Crystal record: LaBiGa2O6 (Imm2)

LaBiGa2O6 was built from LaBiAl2O6 (Cm; itself a constructed crystal) by replacing Al by Ga.

r2SCAN: meta-GGA DFT (our DFT code), gave the structure
HSE06: hybrid DFT (our DFT code), at the r2SCAN geometry
PBEsol: plane-wave DFT (our DFT code), relaxed for itself

Computing times, on virtual CPUs of a shared AMD EPYC server
Method | k-points | One run
r2SCAN (our DFT code) | 7×7×7 | 81 s on 1 CPU
PBEsol (our DFT code) | 7×7×7 | 44 s on 1 CPU
SCAN (VASP) | 7×7×7 | not given
HSE06 (our DFT code) | 4×4×4 | 85 s on 1 CPU
RS-DDH+SOC (our DFT code) | 4×4×4 | 2.8 min on 4 CPUs
One run is the wall time to compute the 10-atom cell from scratch, at fixed geometry with those k-points, plus any analysis of its bands, orbitals and charges, which differs between methods. One run of RS-DDH+SOC (our DFT code) leaves out the run for its permittivity.

Spin-orbit coupling is left out of the properties listed below, though the crystal holds Bi.

The crystal is orthorhombic (Imm2). Its primitive cell in fractional coordinates:
a, b, c = 5.486, 5.486, 5.484 Å; α, β, γ = 119.98°, 119.98°, 89.07°
O 0.5803 0.5803 0.5774
O 0.9299 0.9299 0.427
O 0.0579 0.4634 0.5148
O 0.4634 0.0579 0.5148
O 0.0579 0.4634 0.0006
O 0.4634 0.0579 0.0006
Ga 0.249 0.7472 0.4952
Ga 0.7472 0.249 0.4952
La 0.9987 0.9987 0.9958
Bi 0.4617 0.4617 0.9588

Band gap (eV): r2SCAN gives 3.53, HSE06 gives 4.25, PBEsol gives 2.90
Formation energy (eV/atom): r2SCAN gives −2.295, PBEsol gives −2.162
Volume per atom (Å³): r2SCAN gives 11.77, PBEsol gives 11.69
Mean static permittivity: r2SCAN gives 71.9
Bulk modulus (GPa): PBEsol gives 170
Harmonic-mean electron mass (m_e): r2SCAN gives 0.507, PBEsol gives 0.486

In r2SCAN the gap is indirect; the valence edge is mainly O p; the conduction edge is mainly Bi p. TASK in the program VASP has no result, as it failed a test of convergence.

At 0 K, r2SCAN finds no imaginary vibration at the zone centre, though the machine-learned potential SevenNet-0+D3(BJ) finds it unstable, with imaginary vibration at the zone centre (down to 32i cm⁻¹).